Relaxed surfaces of Sc37S7Si30 (Cmmm)

Miller indices refer to the conventional cell with roughly a = 3.7 Å, b = 184.9 Å, c = 3.9 Å. A slab's termination, or an adsorbate's site, needn't be the most stable one. Unless it was free, the lattice is the bulk crystal's, which may come from another functional.

A (010) slab (7 S, 37 Sc and 30 Si atoms), relaxed in r2SCAN with the first 66 atoms held:
74
Lattice="3.6663 0 0 0 3.9467 0 0 0 104.7379" pbc="T T F"
Si 1.833 0 12.012
Sc 0 1.973 12.599
Sc 1.833 0 14.78
Si 0 1.973 15.367
Si 1.833 1.973 17.007
Sc 0 0 17.465
S 0 0 19.929
Sc 1.833 1.973 19.929
Sc 0 0 22.393
Si 1.833 1.973 22.851
Si 0 1.973 24.49
Sc 1.833 0 25.078
Sc 0 1.973 27.259
Si 1.833 0 27.846
Si 0 0 29.485
Sc 1.833 1.973 29.943
Sc 0 0 32.407
S 1.833 1.973 32.407
Sc 1.833 1.973 34.871
Si 0 0 35.329
Si 1.833 0 36.969
Sc 0 1.973 37.555
Sc 1.833 0 39.736
Si 0 1.973 40.324
Si 1.833 1.973 41.963
Sc 0 0 42.421
S 0 0 44.884
Sc 1.833 1.973 44.886
Sc 0 0 47.348
Si 1.833 1.973 47.806
Si 0 1.973 49.446
Sc 1.833 0 50.033
Sc 0 1.973 52.216
Si 1.833 0 52.806
Si 0 0 54.396
Sc 1.833 1.973 54.986
Sc 0 0 57.169
Si 1.833 1.973 57.757
Si 0 1.973 59.397
Sc 1.833 0 59.854
S 1.833 0 62.318
Sc 0 1.973 62.317
Sc 1.833 0 64.781
Si 0 1.973 65.239
Si 1.833 1.973 66.878
Sc 0 0 67.466
Sc 1.833 1.973 69.647
Si 0 0 70.234
Si 1.833 0 71.873
Sc 0 1.973 72.331
Sc 1.833 0 74.795
S 0 1.973 74.795
Sc 0 1.973 77.259
Si 1.833 0 77.717
Si 0 0 79.356
Sc 1.833 1.973 79.944
Sc 0 0 82.125
Si 1.833 1.973 82.712
Si 0 1.973 84.351
Sc 1.833 0 84.809
S 1.833 0 87.273
Sc 0 1.973 87.273
Sc 1.833 0 89.737
Si 0 1.973 90.196
Si 1.833 1.973 91.835
Sc 0 0 92.422
S 1.833 1.973 7.251
Sc 0 0 7.715
Sc 1.833 1.973 9.854
Si 0 0 10.388
Sc 1.833 1.973 94.615
Si 0 0 95.193
Si 1.833 0 96.841
Sc 0 1.973 97.255

A (171) slab (28 S, 148 Sc and 120 Si atoms), relaxed in r2SCAN with the first 183 atoms held:
296
Lattice="5.3869 0 0 -2.0401 92.7798 0 0 0 29.9746" pbc="T T F"
Sc 0.198 12.142 11.683
S 2.892 12.142 11.683
Si 3.941 51.815 11.674
Sc 1.248 52.27 11.72
S -1.644 79.821 11.826
Sc 1.05 79.821 11.826
Sc 2.892 14.594 11.933
Si 0.198 15.05 11.979
S 1.248 54.722 11.97
Sc 3.941 54.72 11.97
Si 4.139 29.231 12.073
Sc 1.446 29.814 12.133
Sc -1.644 82.272 12.076
Si 1.05 82.728 12.122
Si 1.644 4.13 12.217
Sc 1.248 57.172 12.219
Sc 4.337 4.714 12.276
Si 3.941 57.628 12.266
Sc 4.139 31.984 12.354
Si 1.446 32.568 12.413
Si 2.495 71.809 12.36
Sc -0.198 72.393 12.42
Sc 1.644 6.884 12.497
Si 0 46.704 12.503
Si 4.337 7.468 12.557
Sc 2.693 47.291 12.563
Sc 2.495 74.562 12.641
Si 2.892 21.649 12.651
Sc 0.198 22.105 12.698
Si -0.198 75.147 12.7
Sc 0 49.463 12.784
Si 2.693 50.048 12.844
Si -1.644 89.328 12.795
Sc 1.05 89.784 12.841
S 0.198 24.557 12.947
Sc 2.892 24.556 12.947
Si 1.248 64.227 12.938
Sc 3.941 64.683 12.984
Sc -1.644 92.235 13.091
S 1.05 92.235 13.091
Sc 0.198 27.008 13.197
Si 2.892 27.464 13.243
S -1.446 67.134 13.234
Sc 1.248 67.135 13.234
Sc 3.09 1.907 13.34
Si 1.446 41.643 13.338
Si 0.396 2.363 13.387
Sc 4.139 42.228 13.397
Si 4.337 16.544 13.481
Sc 1.644 17.129 13.541
Sc -1.446 69.586 13.484
Si 1.248 70.042 13.53
Sc 1.446 44.4 13.618
Si -0.198 84.223 13.625
Si 4.139 44.987 13.678
Sc 2.495 84.807 13.684
Sc 4.337 19.298 13.762
Si 1.644 19.882 13.821
Si 2.693 59.123 13.768
Sc 0 59.707 13.828
Si 0.198 34.063 13.916
Sc -0.198 86.977 13.905
Sc 2.892 34.519 13.962
Sc 2.693 61.877 14.049
Si 2.495 87.561 13.965
Si 3.09 8.963 14.059
Sc 0.396 9.419 14.106
Si 0 62.461 14.108
Sc 0.198 36.971 14.212
S 2.892 36.969 14.212
Si -1.446 76.641 14.202
Sc 1.248 77.097 14.249
Si 1.446 51.543 14.346
S 0.396 11.87 14.355
Sc 3.09 11.87 14.355
Sc 4.139 51.998 14.392
Sc 2.892 39.421 14.461
Si 0.198 39.876 14.508
Sc -1.446 79.549 14.499
S 1.248 79.549 14.499
Sc 0.396 14.322 14.605
Sc 1.446 54.448 14.642
S 4.139 54.45 14.642
Si 3.09 14.777 14.651
Si 1.644 28.958 14.746
Sc 1.248 82 14.748
Sc 4.337 29.542 14.805
Si -1.446 82.456 14.795
Si 4.535 3.858 14.889
Sc 1.842 4.442 14.949
Sc -1.248 56.9 14.892
Si 1.446 57.356 14.938
Sc 1.644 31.712 15.026
Si 0 71.536 15.032
Si 4.337 32.296 15.086
Sc 2.693 72.12 15.092
Sc 4.535 6.612 15.17
Si 1.842 7.196 15.229
Si 2.892 46.432 15.176
Sc 0.198 47.019 15.235
Si 0.396 21.377 15.324
Sc 0 74.29 15.313
Sc 3.09 21.833 15.37
Si 2.693 74.874 15.372
Sc 2.892 49.191 15.456
Si 0.198 49.776 15.516
Si 1.248 89.056 15.467
Sc -1.446 89.512 15.513
Sc 0.396 24.284 15.62
S 3.09 24.284 15.62
Si -1.248 63.955 15.61
Sc 1.446 64.411 15.657
S -1.446 91.963 15.763
Sc 1.248 91.963 15.763
Sc 3.09 26.736 15.869
Si 0.396 27.191 15.916
Sc -1.248 66.863 15.906
S 1.446 66.862 15.906
Sc 0.594 1.635 16.013
Si 4.337 41.371 16.01
Si 3.288 2.091 16.059
Sc 1.644 41.956 16.07
Si 1.842 16.272 16.154
Sc 4.535 16.856 16.213
Sc 1.446 69.313 16.156
Si -1.248 69.769 16.203
Sc 4.337 44.128 16.291
Si 2.693 83.951 16.297
Sc 1.842 19.026 16.434
Si 1.644 44.715 16.351
Si 0.198 58.85 16.44
Sc 0 84.535 16.356
Si 4.535 19.61 16.494
Sc 2.892 59.435 16.5
Si 3.09 33.791 16.588
Sc 0.396 34.247 16.634
Sc 2.693 86.705 16.577
Si 0 87.289 16.637
Si 0.594 8.691 16.731
Sc 0.198 61.605 16.721
Sc 3.288 9.147 16.778
Si 2.892 62.188 16.78
S 0.396 36.697 16.884
Sc 3.09 36.698 16.884
Si 1.446 76.369 16.875
Sc -1.248 76.825 16.921
Sc 0.594 11.598 17.028
S 3.288 11.598 17.028
Si -1.05 51.271 17.018
Sc 0.396 39.149 17.134
Sc 1.644 51.726 17.065
Si 3.09 39.604 17.18
S -1.248 79.276 17.171
Sc 1.446 79.276 17.171
Sc 3.288 14.049 17.277
Si 0.594 14.505 17.324
Sc -1.05 54.176 17.314
S 1.644 54.177 17.314
Si 4.535 28.686 17.418
Sc -1.248 81.728 17.421
Sc 1.842 29.27 17.477
Si 1.446 82.184 17.467
Si 2.04 3.586 17.561
Sc 4.733 4.17 17.621
Sc 1.644 56.628 17.564
Si -1.05 57.084 17.61
Sc 4.535 31.44 17.699
Si 2.892 71.264 17.705
Sc 2.04 6.34 17.842
Si 1.842 32.024 17.758
Si 0.396 46.16 17.848
Sc 0.198 71.848 17.764
Si 4.733 6.924 17.901
Sc 3.09 46.747 17.908
Si 3.288 21.105 17.996
Sc 0.594 21.561 18.042
Sc 2.892 74.018 17.985
Si 0.198 74.602 18.045
Sc 0.396 48.919 18.129
Si 3.09 49.503 18.188
S 0.594 24.012 18.292
Sc 3.288 24.012 18.292
Si 1.644 63.683 18.283
Si -1.945 89.867 7.407
Sc 0.704 90.324 7.566
S 2.745 -0.001 7.751
Si 0.094 2.919 8.007
Sc -2.013 92.75 8.019
Sc 2.743 2.439 8.071
Si -0.523 84.687 8.195
Sc 2.136 85.335 8.417
Si 2.086 88.143 8.462
Sc -0.629 87.479 8.592
Si 3.628 77.16 8.804
Sc 0.888 77.62 8.968
S 0.875 80.077 9.113
Sc 3.54 80.004 9.335
Si 3.523 83.01 9.288
Si 4.126 4.391 9.393
Sc 0.834 82.544 9.435
Si -0.327 72.006 9.618
Sc 1.41 5.011 9.65
Si 1.517 7.816 9.826
Sc 2.33 72.65 9.823
Sc 4.178 7.141 9.899
Si 2.276 75.449 9.882
Sc -0.441 74.79 10.01
Si 0.862 89.571 10.138
Si 3.832 64.474 10.216
Sc -1.841 90.049 10.163
Sc 1.091 64.935 10.365
Sc 0.865 92.504 10.444
S 1.073 67.394 10.516
S -1.823 92.496 10.511
Sc 0.197 2.183 10.669
Si 2.9 2.657 10.741
Sc 3.738 67.322 10.744
Si 3.72 70.328 10.703
Si 1.515 16.734 10.764
Sc 1.031 69.862 10.845
Sc 4.181 17.45 10.979
Si -0.134 59.299 11.04
Si 2.304 84.473 10.961
Sc -0.403 85.084 10.982
Si 4.209 20.246 11.122
Si 0.18 9.261 11.204
Sc 1.489 19.5 11.189
Sc 2.537 59.959 11.233
Sc 2.301 87.243 11.201
Si 2.479 62.764 11.291
Si -0.395 87.831 11.282
Sc -0.238 62.099 11.422
Sc 2.874 9.67 11.461
Si 1.05 76.889 11.546
Sc -1.654 77.365 11.565
Sc -1.043 64.151 18.28
Sc 1.629 66.688 18.388
Sc 0.601 26.468 18.553
Si 3.287 26.94 18.574
S -1.089 66.616 18.629
Si 1.842 41.104 18.692
Sc -0.854 41.688 18.775
Sc -1.115 69.078 18.774
Sc 2.087 16.569 18.854
Si 1.548 69.547 18.909
Si 4.76 15.943 18.979
Sc 1.851 43.852 18.996
Si -0.856 44.463 19.013
Sc 4.783 18.768 19.075
Sc 0.436 59.217 19.126
Si 0.589 33.503 19.236
Si 2.067 19.354 19.321
Sc 3.29 33.971 19.305
Si 3.106 58.552 19.257
Sc 3.05 61.365 19.314
Si 3.388 8.368 19.428
Sc 0.722 8.85 19.39
Sc 3.456 11.324 19.497
Sc 0.583 36.433 19.531
S 3.271 36.439 19.464
Si 0.33 62.023 19.502
S 0.737 11.296 19.734
Sc -0.832 51.451 19.703
Sc 3.288 38.886 19.812
Si 0.585 39.363 19.837
Si 1.867 50.984 19.846
Sc 1.845 53.993 19.807
Sc 0.748 13.758 19.894
Si 3.394 14.221 20.042
S -0.876 53.92 20.031
Sc -0.602 28.993 20.115
Si 2.071 28.37 20.24
Sc -0.893 56.379 20.184
Sc 2.088 31.186 20.339
Si 1.753 56.842 20.333
Sc 0.643 46.509 20.545
Si -0.626 31.769 20.584
Si 0.705 20.821 20.713
Sc 3.445 21.299 20.665
Si 3.328 45.868 20.681
Sc 3.256 48.659 20.73
Sc 0.777 23.762 20.765
Si 0.525 49.307 20.928
S 3.442 23.737 21.002
Sc 3.448 26.193 21.154
Si 0.709 26.649 21.31
Sc 2.076 41.453 21.381
Si -0.639 40.789 21.507
Sc -0.68 43.6 21.558
Si 1.968 44.232 21.773
Sc 0.75 33.727 21.909
Si 3.398 33.247 21.967
Sc 3.462 36.192 21.958
S 0.743 36.163 22.226
Sc 0.746 38.616 22.41
Si 3.395 39.069 22.569

A (110) slab (21 S, 111 Sc and 90 Si atoms), relaxed in r2SCAN with the first 82 atoms held:
222
Lattice="3.9467 0 0 0 92.3204 0 0 0 25.8388" pbc="T T F"
Sc 1.973 44.757 10.915
Si 0 46.937 10.958
Sc 0 49.709 11.013
Si 1.973 51.936 11.058
Sc 1.973 54.856 11.116
Si 1.973 57.778 11.174
Sc 0 60.004 11.218
Si 0 62.771 11.273
Sc 1.973 64.868 11.314
S 1.973 67.332 11.363
Sc 1.973 69.795 11.412
Si 0 71.892 11.454
Sc 0 74.66 11.509
Si 1.973 76.886 11.553
Sc 1.973 79.808 11.611
Si 1.973 82.729 11.669
Sc 0 84.955 11.713
Si 0 87.723 11.768
Sc 1.973 89.82 11.81
Sc 1.973 2.427 11.908
Si 0 4.525 11.95
S 1.973 92.284 11.859
Sc 0 7.292 12.005
Si 1.973 9.518 12.049
Sc 1.973 12.44 12.107
Si 1.973 15.362 12.165
Sc 0 17.588 12.209
Si 0 20.355 12.264
Sc 1.973 22.452 12.306
S 1.973 24.916 12.355
Sc 1.973 27.379 12.403
Si 0 29.476 12.445
Sc 0 32.244 12.5
Si 1.973 34.47 12.544
Sc 1.973 37.392 12.602
Si 1.973 40.311 12.66
Sc 0 42.538 12.705
Si 0 45.311 12.76
Sc 1.973 47.49 12.803
Si 1.973 50.26 12.858
Sc 0 52.357 12.9
S 0 54.821 12.948
Sc 0 57.284 12.997
Si 1.973 59.38 13.039
Sc 1.973 62.148 13.094
Si 0 64.374 13.138
Sc 0 67.296 13.196
Si 0 70.217 13.254
Sc 1.973 72.443 13.298
Si 1.973 75.211 13.353
Sc 0 77.308 13.395
S 0 79.771 13.444
Sc 0 82.235 13.493
Si 1.973 84.332 13.535
Sc 1.973 87.1 13.59
Si 0 89.326 13.634
Si 0 2.849 13.75
Sc 0 92.248 13.692
Sc 1.973 5.075 13.794
Si 1.973 7.843 13.849
Sc 0 9.94 13.891
S 0 12.404 13.94
Sc 0 14.867 13.988
Si 1.973 16.964 14.03
Sc 1.973 19.732 14.085
Si 0 21.958 14.129
Sc 0 24.879 14.187
Si 0 27.801 14.245
Sc 1.973 30.026 14.29
Si 1.973 32.795 14.345
Sc 0 34.891 14.386
S 0 37.354 14.435
Sc 0 39.818 14.484
Si 1.973 41.914 14.526
Sc 1.973 44.685 14.581
Si 0 46.864 14.624
Sc 0 49.636 14.679
Si 1.973 51.864 14.723
Sc 1.973 54.783 14.781
Si 1.973 57.705 14.839
Sc 0 59.931 14.883
Si 0 62.698 14.938
Si 1.973 58.066 7.416
Si 0 63.006 7.505
Sc 0 60.073 7.558
Sc 1.973 64.901 7.619
S 1.973 67.418 7.711
Sc 1.973 69.939 7.717
Si 0 71.84 7.684
Sc 1.973 55.337 7.791
Sc 0 74.81 7.818
Si 1.973 76.832 7.772
Si 1.973 82.936 7.893
Sc 0 84.956 8.02
Si 0 87.933 8.002
Sc 1.973 89.834 8.114
S 1.973 0.036 8.205
Sc 1.973 2.561 8.214
Si 0 4.464 8.178
Sc 0 7.439 8.314
Si 1.973 9.462 8.268
Sc 1.973 79.875 8.292
Si 1.973 15.568 8.389
Sc 0 17.588 8.516
Si 0 20.565 8.498
Sc 1.973 22.466 8.609
S 1.973 24.989 8.701
Sc 1.973 27.514 8.71
Si 0 29.417 8.674
Sc 1.973 12.506 8.787
Sc 0 32.392 8.81
Si 1.973 34.416 8.764
Si 1.973 40.541 8.881
Sc 0 42.573 9.033
Si 0 45.55 9.024
Sc 1.973 47.514 9.173
Si 1.973 50.456 9.152
Sc 0 52.347 9.207
Sc 1.973 37.46 9.281
S 0 54.887 9.296
Sc 0 57.42 9.339
Si 1.973 59.481 9.338
Sc 1.973 62.244 9.375
Si 0 64.43 9.432
Sc 0 67.378 9.469
Si 0 70.326 9.547
Sc 1.973 72.528 9.575
Si 1.973 75.31 9.627
Sc 0 77.359 9.696
S 0 79.844 9.832
Sc 0 82.332 9.794
Si 1.973 84.383 9.807
Sc 1.973 87.167 9.863
Si 0 89.368 9.925
Sc 0 0.001 9.962
Si 0 2.954 10.042
Sc 1.973 5.156 10.068
Si 1.973 7.94 10.122
Sc 0 9.99 10.191
S 0 12.475 10.328
Sc 0 14.964 10.289
Si 1.973 17.015 10.303
Sc 1.973 19.799 10.359
Si 0 22.001 10.42
Sc 0 24.954 10.457
Si 0 27.906 10.538
Sc 1.973 30.109 10.564
Si 1.973 32.893 10.618
Sc 0 34.944 10.687
S 0 37.429 10.823
Sc 0 39.92 10.78
Si 1.973 41.964 10.806
Sc 1.973 64.765 15.01
S 1.973 67.255 14.975
Sc 1.973 69.742 15.111
Si 0 71.793 15.181
Sc 0 74.577 15.234
Si 1.973 76.781 15.261
Sc 1.973 79.733 15.341
Si 1.973 82.687 15.378
Sc 0 84.888 15.44
Si 0 87.672 15.496
Sc 1.973 89.724 15.509
S 1.973 92.212 15.471
Sc 1.973 2.377 15.608
Si 0 4.427 15.676
Sc 0 7.211 15.73
Si 1.973 9.414 15.756
Sc 1.973 12.366 15.837
Si 1.973 15.319 15.874
Sc 0 17.521 15.935
Si 0 20.304 15.991
Sc 1.973 22.355 16.005
S 1.973 24.843 15.966
Sc 1.973 27.327 16.103
Si 0 29.376 16.172
Sc 0 32.159 16.223
Si 1.973 34.36 16.252
Sc 1.973 37.31 16.33
Si 1.973 40.251 16.364
Sc 0 42.443 16.415
Si 0 45.24 16.462
Sc 1.973 47.359 16.507
Si 1.973 50.168 16.516
S 0 54.804 16.526
Sc 0 67.228 16.513
Sc 0 57.293 16.674
Sc 1.973 62.129 16.747
Sc 0 52.295 16.752
Si 1.973 59.168 16.754
Si 0 64.126 16.886
Si 0 70.27 17.035
Sc 1.973 72.294 16.989
Sc 0 92.182 17.011
Si 1.973 75.269 17.125
Sc 0 77.173 17.089
S 0 79.698 17.098
Sc 0 82.221 17.189
Si 1.973 84.122 17.301
Sc 1.973 87.099 17.283
Si 0 89.119 17.41
Si 0 2.906 17.531
Sc 1.973 4.929 17.484
Sc 0 24.812 17.507
Si 1.973 7.903 17.62
Sc 0 9.806 17.585
S 0 12.331 17.593
Sc 0 14.854 17.685
Si 1.973 16.754 17.796
Sc 1.973 19.731 17.778
Si 0 21.751 17.905
Si 0 27.855 18.026
Sc 1.973 29.877 17.98
Si 1.973 32.847 18.114
Sc 0 34.747 18.082
S 0 37.268 18.089
Sc 0 39.785 18.176
Sc 1.973 44.611 18.24
Si 1.973 41.68 18.287
Sc 0 49.478 18.328
Si 0 46.57 18.409
Si 1.973 51.331 18.544
